Relaxed structures from a DFT study of In at the Σ3 (112)[1-10] symmetric tilt grain boundary in fcc Cu

They can include metastable forms and reference structures, such as a clean host or a free molecule. Learned potentials proposed many of the starting structures, and made any amorphous part.

A periodic cell (Cu231In), relaxed in r2SCAN with the first 20 atoms held:
232
Lattice="5.0567 6.1932 0 -5.0567 6.1932 0 0 0 42.5377" pbc="T T T"
Cu 0 0.061 0.922
Cu -1.264 4.151 0.874
Cu 1.264 4.15 0.874
Cu -2.528 6.254 0.922
Cu 0 6.254 0.922
Cu 2.528 6.254 0.922
Cu -1.264 10.344 0.874
Cu 1.264 10.344 0.874
Cu -2.529 3.63 40.982
Cu 0 3.63 40.982
Cu 2.529 3.63 40.982
Cu 0 9.823 40.982
Cu -3.793 5.758 41.424
Cu -1.264 5.758 41.424
Cu 1.264 5.758 41.424
Cu 3.793 5.758 41.424
Cu -1.264 1.926 42.401
Cu 1.264 1.926 42.401
Cu -1.264 8.119 42.401
Cu 1.264 8.119 42.401
Cu 0.001 2.322 2.02
Cu -2.527 8.515 2.02
Cu 0.001 8.515 2.02
Cu 2.53 8.515 2.02
Cu -3.792 6.564 2.949
Cu -1.263 6.564 2.949
Cu 1.265 6.564 2.949
Cu 3.793 6.564 2.949
Cu -2.526 4.478 3.239
Cu 0.002 4.478 3.239
Cu 2.531 4.478 3.239
Cu 0.002 10.672 3.239
Cu -1.263 2.506 4.201
Cu 1.266 2.506 4.201
Cu -1.263 8.699 4.201
Cu 1.266 8.699 4.201
Cu 0 0.447 5.017
Cu -2.528 6.64 5.017
Cu 0 6.64 5.017
Cu 2.529 6.64 5.017
Cu -1.265 4.575 5.549
Cu 1.263 4.575 5.549
Cu 1.263 10.768 5.549
Cu -1.265 10.768 5.55
Cu -0.001 2.534 6.382
Cu -2.53 8.727 6.382
Cu -0.001 8.727 6.383
Cu 2.527 8.727 6.383
Cu -3.795 6.652 7.14
Cu -1.267 6.652 7.141
Cu 1.262 6.652 7.14
Cu 3.79 6.652 7.14
Cu -2.533 4.589 7.787
Cu -0.004 4.589 7.787
Cu 2.524 4.589 7.787
Cu -0.004 10.782 7.787
Cu -1.269 2.531 8.563
Cu 1.26 2.531 8.563
Cu -1.269 8.724 8.562
Cu 1.26 8.724 8.563
Cu -0.006 0.46 9.299
Cu -2.534 6.653 9.299
Cu -0.006 6.653 9.299
Cu 2.523 6.653 9.299
Cu -1.271 4.589 9.991
Cu 1.257 4.59 9.992
Cu -1.271 10.783 9.992
Cu 1.257 10.783 9.991
Cu -0.007 2.526 10.744
Cu -2.536 8.72 10.744
Cu -0.007 8.719 10.744
Cu 2.521 8.719 10.744
Cu -3.802 6.652 11.472
Cu -1.273 6.652 11.472
Cu 1.256 6.652 11.472
Cu 3.784 6.653 11.472
Cu -2.538 4.586 12.18
Cu -0.01 4.587 12.18
Cu 2.519 4.587 12.181
Cu -0.01 10.78 12.181
Cu -1.274 2.522 12.932
Cu 1.253 2.522 12.93
Cu -1.274 8.715 12.93
Cu 1.255 8.716 12.93
Cu -2.54 6.65 13.647
Cu -0.011 6.65 13.647
Cu -0.012 0.456 13.65
Cu 2.518 6.65 13.65
Cu -1.276 4.583 14.364
Cu 1.25 4.584 14.362
Cu -1.276 10.775 14.365
Cu 1.255 10.777 14.362
Cu -0.013 2.518 15.126
Cu -2.543 8.711 15.122
Cu -0.01 8.711 15.123
Cu 2.516 8.711 15.126
Cu -1.278 6.648 15.819
Cu 3.779 6.646 15.828
Cu -3.806 6.652 15.823
Cu 1.25 6.652 15.823
Cu -2.543 4.578 16.543
Cu -0.015 4.578 16.544
Cu 2.504 4.581 16.535
Cu -0.005 10.775 16.535
Cu -1.28 2.504 17.327
Cu 1.248 2.52 17.335
Cu -1.28 8.704 17.314
Cu 1.249 8.713 17.335
Cu -0.01 0.46 17.994
Cu -2.548 6.641 17.983
Cu -0.014 6.641 17.983
Cu 2.506 6.653 17.994
Cu -1.281 4.531 18.705
Cu 1.248 4.573 18.742
Cu -1.281 10.78 18.662
Cu 1.247 10.766 18.741
Cu -0.011 2.52 19.588
Cu -2.535 8.713 19.556
Cu -0.029 8.713 19.557
Cu 2.504 8.713 19.588
Cu -1.282 6.515 20.078
Cu -3.812 6.629 20.132
Cu 1.248 6.63 20.133
Cu 3.775 6.647 20.12
Cu -1.281 10.435 21.008
Cu -1.282 4.045 21.12
Cu 1.262 4.035 21.137
Cu 1.232 10.23 21.137
Cu -2.577 5.917 22.083
Cu 0.013 5.916 22.083
Cu 2.514 6.002 22.095
Cu -0.021 12.196 22.095
In -1.28 8.157 22.174
Cu -1.281 1.906 22.367
Cu 1.174 1.887 22.435
Cu 1.322 8.082 22.433
Cu -2.532 3.859 23.365
Cu -0.03 3.859 23.365
Cu 2.482 3.917 23.373
Cu 0.014 10.111 23.372
Cu -3.804 5.949 24.181
Cu -1.28 5.923 24.182
Cu 1.244 5.949 24.182
Cu 3.777 5.948 24.177
Cu -0.022 1.81 24.738
Cu -0.003 8.011 24.749
Cu 2.523 8.003 24.737
Cu -2.552 8.009 24.75
Cu -1.278 10.047 25.549
Cu -1.278 3.846 25.562
Cu 1.244 3.852 25.557
Cu 1.258 10.045 25.556
Cu -2.54 5.918 26.309
Cu -0.014 5.918 26.309
Cu 2.516 5.914 26.305
Cu -0.013 12.107 26.305
Cu -1.275 1.776 26.965
Cu 1.25 1.778 26.966
Cu -1.275 7.973 26.962
Cu 1.257 7.971 26.966
Cu -2.539 3.828 27.736
Cu -0.011 3.828 27.736
Cu 2.517 3.827 27.731
Cu -0.01 10.02 27.731
Cu -3.803 5.886 28.465
Cu -1.274 5.887 28.468
Cu 1.255 5.886 28.465
Cu 3.783 5.886 28.464
Cu -0.009 1.749 29.164
Cu -2.537 7.942 29.162
Cu -0.008 7.942 29.161
Cu 2.52 7.942 29.164
Cu -1.273 3.802 29.912
Cu 1.256 3.801 29.911
Cu -1.273 9.995 29.908
Cu 1.255 9.995 29.911
Cu -2.537 5.859 30.637
Cu -0.007 5.859 30.637
Cu 2.521 5.859 30.636
Cu -0.008 12.052 30.637
Cu -1.271 7.915 31.348
Cu 1.257 7.915 31.35
Cu -1.271 1.721 31.351
Cu 1.257 1.721 31.35
Cu -2.535 3.776 32.091
Cu -0.006 3.776 32.091
Cu 2.522 3.776 32.09
Cu -0.007 9.969 32.09
Cu -3.799 5.831 32.814
Cu -1.27 5.831 32.813
Cu 1.259 5.83 32.814
Cu 3.787 5.831 32.814
Cu -0.005 1.695 33.528
Cu -2.533 7.889 33.528
Cu -0.005 7.888 33.528
Cu 2.523 7.888 33.528
Cu -1.269 3.749 34.277
Cu 1.26 3.749 34.276
Cu -1.268 9.942 34.276
Cu 1.26 9.942 34.277
Cu -2.532 5.804 34.989
Cu -0.004 5.804 34.989
Cu 2.525 5.804 34.99
Cu -0.004 11.997 34.99
Cu -1.267 1.67 35.701
Cu 1.262 1.67 35.701
Cu -1.267 7.863 35.701
Cu 1.261 7.863 35.701
Cu -2.531 3.723 36.474
Cu -0.002 3.723 36.474
Cu 2.526 3.723 36.474
Cu -0.002 9.916 36.474
Cu -3.794 5.774 37.159
Cu -1.266 5.774 37.159
Cu 1.262 5.774 37.159
Cu 3.791 5.774 37.159
Cu -0.001 1.645 37.865
Cu -2.529 7.838 37.865
Cu -0.001 7.838 37.865
Cu 2.528 7.838 37.865
Cu -1.265 3.694 38.693
Cu 1.264 3.694 38.693
Cu -1.264 9.887 38.693
Cu 1.264 9.887 38.693
Cu -2.528 5.741 39.312
Cu 0 5.741 39.312
Cu 2.528 5.741 39.312
Cu 0 11.934 39.312
Cu -1.263 1.617 40.017
Cu 1.265 1.617 40.017
Cu -1.263 7.81 40.017
Cu 1.265 7.81 40.017

A periodic cell (Cu231In), relaxed in r2SCAN with the first 20 atoms held:
232
Lattice="5.0567 6.1932 0 -5.0567 6.1932 0 0 0 42.5377" pbc="T T T"
Cu 0 0.061 0.922
Cu -1.264 4.151 0.874
Cu 1.264 4.15 0.874
Cu -2.528 6.254 0.922
Cu 0 6.254 0.922
Cu 2.528 6.254 0.922
Cu -1.264 10.344 0.874
Cu 1.264 10.344 0.874
Cu -2.529 3.63 40.982
Cu 0 3.63 40.982
Cu 2.529 3.63 40.982
Cu 0 9.823 40.982
Cu -3.793 5.758 41.424
Cu -1.264 5.758 41.424
Cu 1.264 5.758 41.424
Cu 3.793 5.758 41.424
Cu -1.264 1.926 42.401
Cu 1.264 1.926 42.401
Cu -1.264 8.119 42.401
Cu 1.264 8.119 42.401
Cu 0.002 2.329 2.022
Cu -2.527 8.522 2.022
Cu 0.002 8.522 2.022
Cu 2.53 8.523 2.021
Cu -3.791 6.582 2.955
Cu -1.262 6.582 2.955
Cu 1.266 6.582 2.955
Cu 3.795 6.582 2.955
Cu -2.525 4.497 3.23
Cu 0.004 4.497 3.23
Cu 2.532 4.497 3.23
Cu 0.003 10.69 3.23
Cu -1.261 2.537 4.203
Cu 1.267 2.537 4.204
Cu -1.261 8.731 4.204
Cu 1.267 8.731 4.203
Cu 0.002 0.489 5.025
Cu -2.526 6.682 5.025
Cu 0.002 6.683 5.025
Cu 2.531 6.683 5.025
Cu -1.262 4.618 5.546
Cu 1.266 4.618 5.546
Cu -1.262 10.812 5.546
Cu 1.266 10.812 5.546
Cu 0.002 2.585 6.387
Cu -2.527 8.778 6.388
Cu 0.002 8.778 6.387
Cu 2.53 8.778 6.387
Cu -3.792 6.708 7.149
Cu -1.264 6.708 7.149
Cu 1.265 6.708 7.148
Cu 3.793 6.708 7.148
Cu -2.529 4.648 7.789
Cu -0.001 4.648 7.789
Cu 2.527 4.648 7.79
Cu -0.001 10.841 7.789
Cu -1.265 2.595 8.569
Cu 1.263 2.595 8.571
Cu -1.265 8.788 8.571
Cu 1.263 8.788 8.569
Cu -0.003 0.528 9.308
Cu -2.53 6.721 9.309
Cu -0.001 6.721 9.308
Cu 2.526 6.721 9.307
Cu -3.797 4.661 9.997
Cu -1.267 4.661 9.997
Cu 1.262 4.661 9.999
Cu 3.789 4.661 9.999
Cu -0.003 2.602 10.754
Cu -2.531 8.795 10.756
Cu -0.003 8.795 10.754
Cu 2.525 8.795 10.752
Cu -3.798 6.732 11.483
Cu -1.267 6.732 11.483
Cu 1.262 6.732 11.485
Cu 3.787 6.732 11.485
Cu -2.533 4.669 12.185
Cu -0.004 4.67 12.191
Cu 2.523 4.67 12.195
Cu -0.006 10.863 12.191
Cu -1.271 2.609 12.941
Cu 1.258 2.609 12.946
Cu -1.268 8.802 12.946
Cu 1.261 8.802 12.941
Cu -0.009 0.547 13.665
Cu -2.534 6.741 13.659
Cu -0.003 6.74 13.665
Cu 2.523 6.739 13.669
Cu -3.798 4.678 14.369
Cu -1.273 4.678 14.369
Cu 1.257 4.678 14.382
Cu 3.786 4.678 14.382
Cu -0.016 2.617 15.136
Cu -2.536 8.811 15.139
Cu 0.002 8.81 15.137
Cu 2.521 8.806 15.142
Cu -3.801 6.752 15.837
Cu -1.272 6.752 15.837
Cu 1.257 6.751 15.853
Cu 3.784 6.751 15.853
Cu -2.538 4.673 16.54
Cu -0.021 4.688 16.549
Cu 0.002 10.881 16.55
Cu 2.519 4.688 16.568
Cu 1.231 2.626 17.323
Cu -1.252 8.82 17.324
Cu -1.282 2.613 17.364
Cu 1.262 8.807 17.364
Cu -0.007 0.576 18.022
Cu -2.539 6.714 17.997
Cu -0.014 6.77 18.021
Cu 2.518 6.765 18.033
Cu -3.79 4.646 18.72
Cu -1.288 4.645 18.72
Cu 1.209 4.714 18.723
Cu 3.826 4.714 18.724
Cu -0.087 2.637 19.704
In -2.539 8.803 19.749
Cu 0.065 8.831 19.705
Cu 2.518 8.829 19.699
Cu -3.86 6.605 20.168
Cu -1.22 6.605 20.168
Cu 1.268 6.708 20.176
Cu 3.766 6.708 20.177
Cu -1.293 4.325 21.151
Cu 1.201 4.377 21.179
Cu 1.267 10.518 21.151
Cu -1.225 10.57 21.18
Cu -0.015 0.021 22.23
Cu -1.28 2.119 22.181
Cu 1.235 2.11 22.249
Cu -2.541 6.207 22.202
Cu -0.01 6.214 22.23
Cu 2.516 6.212 22.222
Cu -1.258 8.304 22.25
Cu 1.257 8.312 22.181
Cu -2.541 3.956 23.33
Cu -0.026 3.958 23.339
Cu 2.516 3.96 23.326
Cu 0.001 10.151 23.339
Cu -3.8 5.918 24.254
Cu -1.282 5.918 24.254
Cu 1.252 5.907 24.259
Cu 3.779 5.907 24.259
Cu -0.018 1.8 24.567
Cu -2.541 7.999 24.573
Cu -0.008 7.993 24.568
Cu 2.515 7.994 24.553
Cu -1.28 3.774 25.519
Cu 1.25 3.772 25.518
Cu -1.276 9.965 25.518
Cu 1.254 9.967 25.519
Cu -2.541 5.827 26.332
Cu -0.014 5.825 26.33
Cu 2.516 5.823 26.332
Cu -0.011 12.019 26.33
Cu -1.277 1.695 26.867
Cu 1.252 1.695 26.871
Cu -1.275 7.889 26.871
Cu 1.254 7.888 26.867
Cu -2.54 3.731 27.703
Cu -0.012 3.731 27.701
Cu 2.517 3.73 27.701
Cu -0.011 9.924 27.701
Cu -3.803 5.8 28.459
Cu -1.274 5.8 28.459
Cu 1.253 5.8 28.458
Cu 3.783 5.8 28.458
Cu -0.009 1.667 29.107
Cu -2.537 7.86 29.109
Cu -0.008 7.86 29.107
Cu 2.52 7.859 29.107
Cu -1.273 3.719 29.885
Cu 1.255 3.719 29.883
Cu -1.273 9.912 29.883
Cu 1.255 9.912 29.884
Cu -2.536 5.784 30.62
Cu -0.008 5.785 30.62
Cu 2.521 5.784 30.619
Cu -0.008 11.978 30.62
Cu -1.271 1.651 31.314
Cu 1.257 1.651 31.314
Cu -1.27 7.845 31.313
Cu 1.258 7.844 31.313
Cu -2.535 3.709 32.068
Cu -0.006 3.709 32.068
Cu 2.522 3.709 32.068
Cu -0.007 9.902 32.068
Cu -3.798 5.771 32.796
Cu -1.27 5.771 32.796
Cu 1.259 5.771 32.796
Cu 3.787 5.771 32.796
Cu -0.005 1.64 33.504
Cu -2.533 7.833 33.503
Cu -0.004 7.833 33.504
Cu 2.524 7.833 33.504
Cu -1.269 3.699 34.259
Cu 1.26 3.699 34.259
Cu -1.269 9.892 34.259
Cu 1.26 9.892 34.259
Cu -2.532 5.759 34.975
Cu -0.003 5.759 34.975
Cu 2.525 5.759 34.975
Cu -0.004 11.952 34.975
Cu -1.267 1.63 35.686
Cu 1.261 1.63 35.685
Cu -1.267 7.823 35.685
Cu 1.261 7.823 35.686
Cu -2.531 3.689 36.461
Cu -0.002 3.689 36.461
Cu 2.526 3.689 36.461
Cu -0.002 9.882 36.461
Cu -3.794 5.745 37.15
Cu -1.266 5.745 37.149
Cu 1.263 5.745 37.149
Cu 3.791 5.745 37.149
Cu -0.001 1.62 37.856
Cu -2.529 7.813 37.856
Cu -0.001 7.813 37.856
Cu 2.528 7.813 37.857
Cu -1.265 3.676 38.684
Cu 1.264 3.676 38.684
Cu -1.264 9.87 38.684
Cu 1.264 9.87 38.684
Cu -2.528 5.727 39.308
Cu 0 5.727 39.308
Cu 2.528 5.727 39.308
Cu 0 11.92 39.308
Cu -1.263 1.61 40.014
Cu 1.265 1.61 40.014
Cu -1.263 7.803 40.014
Cu 1.265 7.803 40.014

A periodic cell (Cu231In), relaxed in r2SCAN with the first 20 atoms held:
232
Lattice="5.0567 6.1932 0 -5.0567 6.1932 0 0 0 42.5377" pbc="T T T"
Cu 0 0.061 0.922
Cu -1.264 4.151 0.874
Cu 1.264 4.15 0.874
Cu -2.528 6.254 0.922
Cu 0 6.254 0.922
Cu 2.528 6.254 0.922
Cu -1.264 10.344 0.874
Cu 1.264 10.344 0.874
Cu -2.529 3.63 40.982
Cu 0 3.63 40.982
Cu 2.529 3.63 40.982
Cu 0 9.823 40.982
Cu -3.793 5.758 41.424
Cu -1.264 5.758 41.424
Cu 1.264 5.758 41.424
Cu 3.793 5.758 41.424
Cu -1.264 1.926 42.401
Cu 1.264 1.926 42.401
Cu -1.264 8.119 42.401
Cu 1.264 8.119 42.401
Cu 0.001 2.328 2.021
Cu -2.527 8.521 2.021
Cu 0.001 8.521 2.021
Cu 2.53 8.521 2.021
Cu -3.791 6.579 2.954
Cu -1.263 6.579 2.954
Cu 1.265 6.579 2.954
Cu 3.794 6.579 2.954
Cu -2.526 4.494 3.232
Cu 0.003 4.494 3.232
Cu 2.531 4.494 3.232
Cu 0.003 10.687 3.232
Cu -1.262 2.532 4.203
Cu 1.266 2.532 4.203
Cu -1.262 8.725 4.203
Cu 1.266 8.725 4.203
Cu 0.001 0.482 5.023
Cu -2.527 6.675 5.023
Cu 0.001 6.675 5.023
Cu 2.529 6.675 5.023
Cu -1.264 4.611 5.546
Cu 1.265 4.611 5.546
Cu -1.264 10.804 5.546
Cu 1.265 10.804 5.546
Cu 0 2.576 6.386
Cu -2.528 8.769 6.386
Cu 0 8.769 6.387
Cu 2.528 8.769 6.386
Cu -3.794 6.698 7.147
Cu -1.266 6.698 7.147
Cu 1.263 6.698 7.147
Cu 3.791 6.698 7.147
Cu -2.531 4.637 7.788
Cu -0.003 4.637 7.788
Cu 2.525 4.637 7.789
Cu -0.003 10.83 7.789
Cu -1.267 2.583 8.569
Cu 1.261 2.583 8.569
Cu -1.267 8.776 8.569
Cu 1.261 8.776 8.569
Cu -0.004 0.516 9.306
Cu -2.533 6.709 9.306
Cu -0.004 6.709 9.306
Cu 2.524 6.709 9.306
Cu -1.27 4.648 9.996
Cu 1.259 4.648 9.996
Cu 3.787 4.648 9.996
Cu 1.259 10.841 9.996
Cu -0.006 2.588 10.753
Cu -2.534 8.782 10.752
Cu -0.005 8.781 10.753
Cu 2.523 8.782 10.753
Cu -3.799 6.718 11.481
Cu -1.271 6.718 11.48
Cu 1.258 6.718 11.481
Cu 3.786 6.718 11.481
Cu -2.536 4.655 12.186
Cu -0.008 4.655 12.187
Cu 2.521 4.655 12.187
Cu -0.007 10.848 12.187
Cu -1.272 2.594 12.944
Cu 1.256 2.593 12.943
Cu -1.272 8.786 12.943
Cu 1.256 8.787 12.944
Cu -0.009 0.531 13.66
Cu -2.537 6.724 13.659
Cu -0.009 6.725 13.66
Cu 2.519 6.725 13.661
Cu -3.801 4.66 14.369
Cu -1.275 4.66 14.369
Cu 1.253 4.659 14.368
Cu 3.784 4.659 14.368
Cu -0.011 2.598 15.145
Cu -2.539 8.791 15.142
Cu -0.01 8.791 15.145
Cu 2.518 8.792 15.146
Cu -3.803 6.734 15.833
Cu -1.276 6.734 15.833
Cu 1.253 6.734 15.837
Cu 3.782 6.734 15.837
Cu -2.54 4.663 16.544
Cu -0.016 4.664 16.539
Cu 2.516 4.665 16.535
Cu -0.008 10.857 16.539
Cu -1.277 2.604 17.369
Cu 1.252 2.605 17.364
Cu -1.278 8.798 17.364
Cu 1.251 8.797 17.369
Cu -0.01 0.554 17.995
Cu -2.542 6.743 17.993
Cu -0.017 6.747 17.996
Cu 2.515 6.752 18
Cu -1.278 4.661 18.707
Cu 1.251 4.676 18.686
Cu 3.779 4.676 18.686
Cu 1.25 10.854 18.707
Cu -0.012 2.647 19.659
Cu -2.543 8.838 19.652
Cu -0.017 8.84 19.659
Cu 2.514 8.842 19.675
Cu -3.805 6.682 20.112
Cu -1.282 6.682 20.112
Cu 1.244 6.72 20.116
Cu 3.783 6.72 20.116
Cu -1.279 4.337 21.111
Cu 1.24 4.383 21.063
Cu 1.248 10.53 21.111
Cu -1.271 10.575 21.063
Cu 1.236 2.139 21.962
Cu -1.266 8.333 21.962
Cu -1.279 2.11 22.097
Cu 1.248 8.303 22.097
Cu -2.545 6.192 22.176
Cu -0.02 6.206 22.175
Cu 2.512 6.228 22.155
Cu 5.044 6.206 22.174
Cu 2.513 3.994 23.187
Cu -2.544 3.888 23.279
Cu 0.006 3.885 23.265
Cu -0.037 10.079 23.266
Cu -3.852 5.765 24.213
Cu -1.236 5.764 24.214
Cu 1.26 5.86 24.205
Cu 3.766 5.861 24.205
In -2.541 7.957 24.444
Cu -0.09 1.747 24.548
Cu 0.065 7.941 24.548
Cu 2.515 7.95 24.527
Cu -1.288 3.722 25.513
Cu 1.216 3.793 25.518
Cu 1.26 9.916 25.513
Cu -1.244 9.987 25.517
Cu -2.542 5.797 26.319
Cu -0.014 5.832 26.312
Cu 2.515 5.832 26.303
Cu -0.013 12.026 26.312
Cu -1.282 1.69 26.89
Cu 1.234 1.699 26.921
Cu -1.256 7.894 26.921
Cu 1.261 7.883 26.89
Cu -2.539 3.734 27.71
Cu -0.02 3.743 27.706
Cu 2.517 3.745 27.695
Cu -0.001 9.937 27.705
Cu 1.255 5.808 28.448
Cu 3.782 5.808 28.449
Cu -3.802 5.811 28.456
Cu -1.275 5.811 28.456
Cu -0.015 1.676 29.126
Cu -2.537 7.871 29.123
Cu -0.002 7.87 29.125
Cu 2.52 7.867 29.121
Cu -1.274 3.731 29.891
Cu 1.255 3.73 29.883
Cu -1.272 9.923 29.883
Cu 1.257 9.925 29.891
Cu -2.536 5.794 30.623
Cu -0.006 5.793 30.619
Cu 2.521 5.793 30.617
Cu -0.009 11.986 30.619
Cu -1.272 1.66 31.323
Cu 1.257 1.66 31.32
Cu -1.269 7.853 31.32
Cu 1.259 7.853 31.323
Cu -2.535 3.718 32.075
Cu -0.006 3.718 32.072
Cu 2.522 3.718 32.068
Cu -0.007 9.912 32.072
Cu -3.799 5.778 32.798
Cu -1.269 5.778 32.798
Cu 1.259 5.778 32.797
Cu 3.786 5.779 32.797
Cu -0.005 1.647 33.509
Cu -2.533 7.841 33.507
Cu -0.004 7.84 33.509
Cu 2.524 7.84 33.511
Cu -1.268 3.705 34.262
Cu 1.261 3.706 34.26
Cu -1.269 9.899 34.261
Cu 1.259 9.899 34.263
Cu -2.532 5.765 34.976
Cu -0.003 5.765 34.977
Cu 2.525 5.765 34.977
Cu -0.004 11.958 34.977
Cu -1.267 1.635 35.689
Cu 1.262 1.635 35.688
Cu -1.267 7.828 35.688
Cu 1.261 7.828 35.689
Cu -2.531 3.693 36.463
Cu -0.002 3.693 36.463
Cu 2.526 3.693 36.463
Cu -0.003 9.886 36.463
Cu -3.794 5.748 37.151
Cu -1.266 5.748 37.151
Cu 1.263 5.748 37.151
Cu 3.791 5.748 37.151
Cu -0.001 1.623 37.858
Cu -2.529 7.816 37.858
Cu -0.001 7.816 37.858
Cu 2.528 7.816 37.859
Cu -1.264 3.679 38.686
Cu 1.264 3.679 38.685
Cu -1.264 9.872 38.685
Cu 1.264 9.872 38.685
Cu -2.528 5.729 39.309
Cu 0 5.729 39.309
Cu 2.528 5.728 39.309
Cu 0 11.922 39.309
Cu -1.263 1.61 40.015
Cu 1.265 1.61 40.015
Cu -1.263 7.804 40.015
Cu 1.265 7.804 40.015
